Relaxed structures from a DFT study of Ir(C2H4) adsorbed on Ir(111) precovered with 9.7 Zn per nm²

They can include metastable forms and reference structures, such as a clean host or a free molecule. Learned potentials proposed many of the starting structures, and made any amorphous part.

A slab (C2H4Ir97Zn10), relaxed in rev-vdW-DF2 with the first 64 atoms held:
113
Lattice="10.9144 0 0 -5.4572 9.4522 0 0 0 30" pbc="T T F"
Ir 1.364 0.788 6
Ir 4.093 0.788 6
Ir 6.822 0.788 6
Ir 9.55 0.788 6
Ir 0 3.151 6
Ir 2.729 3.151 6
Ir 5.457 3.151 6
Ir 8.186 3.151 6
Ir -1.364 5.514 6
Ir 1.364 5.514 6
Ir 4.093 5.514 6
Ir 6.822 5.514 6
Ir -2.729 7.877 6
Ir 0 7.877 6
Ir 2.729 7.877 6
Ir 5.457 7.877 6
Ir 0 0 8.228
Ir 2.729 0 8.228
Ir 5.457 0 8.228
Ir 8.186 0 8.228
Ir -1.364 2.363 8.228
Ir 1.364 2.363 8.228
Ir 4.093 2.363 8.228
Ir 6.822 2.363 8.228
Ir -2.729 4.726 8.228
Ir 0 4.726 8.228
Ir 2.729 4.726 8.228
Ir 5.457 4.726 8.228
Ir -4.093 7.089 8.228
Ir -1.364 7.089 8.228
Ir 1.364 7.089 8.228
Ir 4.093 7.089 8.228
Ir 0 1.575 10.456
Ir 2.729 1.575 10.456
Ir 5.457 1.575 10.456
Ir 8.186 1.575 10.456
Ir -1.364 3.938 10.456
Ir 1.364 3.938 10.456
Ir 4.093 3.938 10.456
Ir 6.822 3.938 10.456
Ir -2.729 6.301 10.456
Ir 0 6.301 10.456
Ir 2.729 6.301 10.456
Ir 5.457 6.301 10.456
Ir -4.093 8.665 10.456
Ir -1.364 8.665 10.456
Ir 1.364 8.665 10.456
Ir 4.093 8.665 10.456
Ir 1.364 0.788 12.684
Ir 4.093 0.788 12.684
Ir 6.822 0.788 12.684
Ir 9.55 0.788 12.684
Ir 0 3.151 12.684
Ir 2.729 3.151 12.684
Ir 5.457 3.151 12.684
Ir 8.186 3.151 12.684
Ir -1.364 5.514 12.684
Ir 1.364 5.514 12.684
Ir 4.093 5.514 12.684
Ir 6.822 5.514 12.684
Ir -2.729 7.877 12.684
Ir 0 7.877 12.684
Ir 2.729 7.877 12.684
Ir 5.457 7.877 12.684
Ir -1.355 2.363 14.898
Ir 1.373 2.361 14.9
Ir 4.103 2.354 14.915
Ir 6.828 2.352 14.912
Ir -2.721 4.73 14.901
Ir 0.007 4.718 14.916
Ir 2.736 4.725 14.9
Ir 5.466 4.724 14.905
Ir -4.083 7.084 14.919
Ir -1.358 7.081 14.92
Ir 1.377 7.08 14.917
Ir 4.101 7.082 14.916
Ir -5.448 9.441 14.885
Ir 0.006 9.448 14.878
Ir -2.718 9.45 14.905
Ir 2.733 9.45 14.903
Ir 0.007 1.56 17.08
Ir 2.753 1.595 17.127
Ir 5.465 1.592 17.143
Ir 8.176 1.596 17.125
Ir -1.393 3.93 17.126
Ir 1.41 3.928 17.125
Ir 4.12 3.925 17.076
Ir 6.812 3.925 17.076
Ir -2.724 6.269 17.149
Ir 0.015 6.269 17.13
Ir 2.749 6.268 17.145
Ir -4.086 8.672 17.092
Ir -1.343 8.679 17.099
Ir 1.362 8.677 17.102
Ir 4.099 8.672 17.094
Ir 5.469 6.255 17.156
Zn 1.408 2.373 19.233
Zn 9.526 2.376 19.23
Zn 0.014 4.656 19.23
Zn 4.105 7.047 19.232
Zn 6.835 7.05 19.233
Zn 2.838 0.082 19.265
Zn 8.098 0.085 19.268
Zn -1.381 7.082 19.276
Zn 1.411 7.081 19.279
Zn -5.447 9.445 19.272
Ir 0.011 9.295 19.357
H 4.56 1.971 20.814
H 6.391 1.955 20.833
C 5.47 1.368 20.877
C 5.451 0.104 21.523
H -0.93 9.19 21.975
H 0.903 9.169 21.986

A slab (C2H4Ir97Zn10), relaxed in rev-vdW-DF2 with the first 64 atoms held:
113
Lattice="10.9144 0 0 -5.4572 9.4522 0 0 0 30" pbc="T T F"
Ir 1.364 0.788 6
Ir 4.093 0.788 6
Ir 6.822 0.788 6
Ir 9.55 0.788 6
Ir 0 3.151 6
Ir 2.729 3.151 6
Ir 5.457 3.151 6
Ir 8.186 3.151 6
Ir -1.364 5.514 6
Ir 1.364 5.514 6
Ir 4.093 5.514 6
Ir 6.822 5.514 6
Ir -2.729 7.877 6
Ir 0 7.877 6
Ir 2.729 7.877 6
Ir 5.457 7.877 6
Ir 0 0 8.228
Ir 2.729 0 8.228
Ir 5.457 0 8.228
Ir 8.186 0 8.228
Ir -1.364 2.363 8.228
Ir 1.364 2.363 8.228
Ir 4.093 2.363 8.228
Ir 6.822 2.363 8.228
Ir -2.729 4.726 8.228
Ir 0 4.726 8.228
Ir 2.729 4.726 8.228
Ir 5.457 4.726 8.228
Ir -4.093 7.089 8.228
Ir -1.364 7.089 8.228
Ir 1.364 7.089 8.228
Ir 4.093 7.089 8.228
Ir 0 1.575 10.456
Ir 2.729 1.575 10.456
Ir 5.457 1.575 10.456
Ir 8.186 1.575 10.456
Ir -1.364 3.938 10.456
Ir 1.364 3.938 10.456
Ir 4.093 3.938 10.456
Ir 6.822 3.938 10.456
Ir -2.729 6.301 10.456
Ir 0 6.301 10.456
Ir 2.729 6.301 10.456
Ir 5.457 6.301 10.456
Ir -4.093 8.665 10.456
Ir -1.364 8.665 10.456
Ir 1.364 8.665 10.456
Ir 4.093 8.665 10.456
Ir 1.364 0.788 12.684
Ir 4.093 0.788 12.684
Ir 6.822 0.788 12.684
Ir 9.55 0.788 12.684
Ir 0 3.151 12.684
Ir 2.729 3.151 12.684
Ir 5.457 3.151 12.684
Ir 8.186 3.151 12.684
Ir -1.364 5.514 12.684
Ir 1.364 5.514 12.684
Ir 4.093 5.514 12.684
Ir 6.822 5.514 12.684
Ir -2.729 7.877 12.684
Ir 0 7.877 12.684
Ir 2.729 7.877 12.684
Ir 5.457 7.877 12.684
Ir 10.912 0.001 14.888
Ir -1.354 2.359 14.919
Ir 1.379 2.356 14.902
Ir 4.101 2.362 14.916
Ir 6.831 2.358 14.904
Ir -2.716 4.721 14.905
Ir 0.001 4.721 14.914
Ir 2.737 4.723 14.879
Ir 5.458 4.718 14.917
Ir -4.083 7.082 14.898
Ir -1.362 7.088 14.907
Ir 1.371 7.09 14.917
Ir 4.106 7.078 14.905
Ir -2.718 9.442 14.896
Ir 0.011 9.443 14.903
Ir 2.737 9.446 14.92
Ir 0.028 1.563 17.104
Ir 2.778 1.56 17.122
Ir 5.471 1.588 17.078
Ir -1.38 3.943 17.146
Ir 1.396 3.929 17.084
Ir 4.104 3.924 17.148
Ir 6.813 3.922 17.08
Ir -2.736 6.269 17.123
Ir -0.008 6.306 17.114
Ir 2.745 6.27 17.104
Ir 5.485 6.264 17.129
Ir 4.112 8.646 17.101
Ir -4.096 8.664 17.075
Ir -1.337 8.68 17.118
Ir 1.356 8.681 17.149
Ir 8.162 1.596 17.154
Zn 8.17 0.039 19.229
Zn -1.352 2.388 19.23
Zn 1.627 2.44 19.249
Zn -4.062 7.05 19.229
Zn -1.376 7.093 19.227
Zn -2.676 9.434 19.219
Zn 0.027 0 19.274
Zn 0.07 4.725 19.261
Zn 4.153 6.974 19.275
Zn 1.407 7.107 19.267
Ir 2.699 4.84 19.398
H 3.958 2.788 20.819
C 3.118 3.447 21.064
C 3.394 4.812 21.41
H 4.441 5.114 21.501
H 2.299 2.946 21.594
H 2.726 5.329 22.105

A slab (C2H4Ir97Zn10), relaxed in rev-vdW-DF2 with the first 64 atoms held:
113
Lattice="10.9144 0 0 -5.4572 9.4522 0 0 0 30" pbc="T T F"
Ir 1.364 0.788 6
Ir 4.093 0.788 6
Ir 6.822 0.788 6
Ir 9.55 0.788 6
Ir 0 3.151 6
Ir 2.729 3.151 6
Ir 5.457 3.151 6
Ir 8.186 3.151 6
Ir -1.364 5.514 6
Ir 1.364 5.514 6
Ir 4.093 5.514 6
Ir 6.822 5.514 6
Ir -2.729 7.877 6
Ir 0 7.877 6
Ir 2.729 7.877 6
Ir 5.457 7.877 6
Ir 0 0 8.228
Ir 2.729 0 8.228
Ir 5.457 0 8.228
Ir 8.186 0 8.228
Ir -1.364 2.363 8.228
Ir 1.364 2.363 8.228
Ir 4.093 2.363 8.228
Ir 6.822 2.363 8.228
Ir -2.729 4.726 8.228
Ir 0 4.726 8.228
Ir 2.729 4.726 8.228
Ir 5.457 4.726 8.228
Ir -4.093 7.089 8.228
Ir -1.364 7.089 8.228
Ir 1.364 7.089 8.228
Ir 4.093 7.089 8.228
Ir 0 1.575 10.456
Ir 2.729 1.575 10.456
Ir 5.457 1.575 10.456
Ir 8.186 1.575 10.456
Ir -1.364 3.938 10.456
Ir 1.364 3.938 10.456
Ir 4.093 3.938 10.456
Ir 6.822 3.938 10.456
Ir -2.729 6.301 10.456
Ir 0 6.301 10.456
Ir 2.729 6.301 10.456
Ir 5.457 6.301 10.456
Ir -4.093 8.665 10.456
Ir -1.364 8.665 10.456
Ir 1.364 8.665 10.456
Ir 4.093 8.665 10.456
Ir 1.364 0.788 12.684
Ir 4.093 0.788 12.684
Ir 6.822 0.788 12.684
Ir 9.55 0.788 12.684
Ir 0 3.151 12.684
Ir 2.729 3.151 12.684
Ir 5.457 3.151 12.684
Ir 8.186 3.151 12.684
Ir -1.364 5.514 12.684
Ir 1.364 5.514 12.684
Ir 4.093 5.514 12.684
Ir 6.822 5.514 12.684
Ir -2.729 7.877 12.684
Ir 0 7.877 12.684
Ir 2.729 7.877 12.684
Ir 5.457 7.877 12.684
Ir 0.016 0 14.889
Ir -1.362 2.357 14.9
Ir 1.372 2.358 14.917
Ir 4.1 2.357 14.905
Ir 6.833 2.362 14.915
Ir -2.724 4.726 14.88
Ir 0.014 4.719 14.912
Ir 2.733 4.719 14.901
Ir 5.474 4.718 14.921
Ir -4.088 7.081 14.902
Ir -1.354 7.09 14.919
Ir 1.378 7.089 14.909
Ir 4.101 7.079 14.897
Ir -2.722 9.445 14.923
Ir -0.002 9.444 14.902
Ir 2.733 9.442 14.894
Ir -0.012 1.565 17.103
Ir 5.457 1.589 17.077
Ir 8.157 1.564 17.122
Ir -1.375 3.93 17.086
Ir 1.399 3.943 17.145
Ir 4.116 3.919 17.078
Ir -2.726 6.27 17.101
Ir 0.032 6.304 17.115
Ir 2.757 6.266 17.123
Ir 5.451 6.266 17.134
Ir -4.097 8.649 17.1
Ir 1.354 8.685 17.12
Ir 4.11 8.662 17.073
Ir 2.768 1.594 17.157
Ir 6.829 3.925 17.151
Ir -1.337 8.678 17.152
Zn 2.761 0.033 19.23
Zn 1.369 2.388 19.23
Zn 4.088 7.05 19.23
Zn 1.404 7.092 19.226
Zn 2.702 9.437 19.217
Zn 10.909 0.002 19.275
Zn 9.317 2.443 19.253
Zn -0.047 4.72 19.264
Zn 6.79 6.978 19.276
Zn -1.384 7.103 19.267
Ir -2.678 4.839 19.398
H 6.943 2.798 20.801
C 7.787 3.447 21.056
C 7.524 4.813 21.406
H 6.48 5.127 21.492
H 8.598 2.935 21.588
H -2.721 5.32 22.106

A slab (C2H4Ir97Zn10), relaxed in rev-vdW-DF2 with the first 64 atoms held:
113
Lattice="10.9144 0 0 -5.4572 9.4522 0 0 0 30" pbc="T T F"
Ir 1.364 0.788 6
Ir 4.093 0.788 6
Ir 6.822 0.788 6
Ir 9.55 0.788 6
Ir 0 3.151 6
Ir 2.729 3.151 6
Ir 5.457 3.151 6
Ir 8.186 3.151 6
Ir -1.364 5.514 6
Ir 1.364 5.514 6
Ir 4.093 5.514 6
Ir 6.822 5.514 6
Ir -2.729 7.877 6
Ir 0 7.877 6
Ir 2.729 7.877 6
Ir 5.457 7.877 6
Ir 0 0 8.228
Ir 2.729 0 8.228
Ir 5.457 0 8.228
Ir 8.186 0 8.228
Ir -1.364 2.363 8.228
Ir 1.364 2.363 8.228
Ir 4.093 2.363 8.228
Ir 6.822 2.363 8.228
Ir -2.729 4.726 8.228
Ir 0 4.726 8.228
Ir 2.729 4.726 8.228
Ir 5.457 4.726 8.228
Ir -4.093 7.089 8.228
Ir -1.364 7.089 8.228
Ir 1.364 7.089 8.228
Ir 4.093 7.089 8.228
Ir 0 1.575 10.456
Ir 2.729 1.575 10.456
Ir 5.457 1.575 10.456
Ir 8.186 1.575 10.456
Ir -1.364 3.938 10.456
Ir 1.364 3.938 10.456
Ir 4.093 3.938 10.456
Ir 6.822 3.938 10.456
Ir -2.729 6.301 10.456
Ir 0 6.301 10.456
Ir 2.729 6.301 10.456
Ir 5.457 6.301 10.456
Ir -4.093 8.665 10.456
Ir -1.364 8.665 10.456
Ir 1.364 8.665 10.456
Ir 4.093 8.665 10.456
Ir 1.364 0.788 12.684
Ir 4.093 0.788 12.684
Ir 6.822 0.788 12.684
Ir 9.55 0.788 12.684
Ir 0 3.151 12.684
Ir 2.729 3.151 12.684
Ir 5.457 3.151 12.684
Ir 8.186 3.151 12.684
Ir -1.364 5.514 12.684
Ir 1.364 5.514 12.684
Ir 4.093 5.514 12.684
Ir 6.822 5.514 12.684
Ir -2.729 7.877 12.684
Ir 0 7.877 12.684
Ir 2.729 7.877 12.684
Ir 5.457 7.877 12.684
Ir 2.738 0 14.902
Ir 8.192 0.001 14.9
Ir -1.353 2.365 14.894
Ir 1.377 2.361 14.898
Ir 4.108 2.352 14.921
Ir 6.828 2.354 14.916
Ir -2.723 4.731 14.902
Ir 0.007 4.714 14.909
Ir 2.736 4.726 14.901
Ir 5.466 4.723 14.905
Ir -4.083 7.087 14.922
Ir -1.36 7.08 14.918
Ir 1.377 7.08 14.912
Ir 4.101 7.085 14.917
Ir -5.449 9.438 14.889
Ir 0.002 9.448 14.88
Ir 0.011 1.562 17.073
Ir 2.757 1.598 17.134
Ir 8.181 1.606 17.122
Ir -1.388 3.937 17.12
Ir 1.409 3.932 17.123
Ir 4.121 3.928 17.078
Ir 6.81 3.932 17.077
Ir 0.013 6.273 17.115
Ir 2.742 6.269 17.145
Ir -4.082 8.675 17.1
Ir -1.336 8.678 17.1
Ir 1.366 8.678 17.086
Ir 4.096 8.681 17.103
Ir 5.473 1.576 17.151
Ir -2.727 6.271 17.152
Ir 5.46 6.258 17.157
Zn -1.366 2.394 19.218
Zn 1.395 2.387 19.23
Zn 0.016 4.691 19.226
Zn 6.81 7.045 19.23
Zn 4.074 7.073 19.231
Zn 10.909 0.004 19.275
Zn 2.809 0.082 19.275
Zn 8.001 0.16 19.253
Zn -1.386 7.1 19.266
Zn 1.346 7.133 19.264
Ir -0.073 9.353 19.398
H 6.499 2.044 20.798
C 6.36 0.99 21.055
C 5.045 0.535 21.405
H 4.251 1.282 21.488
H 7.209 0.545 21.588
H -0.516 9.154 22.107
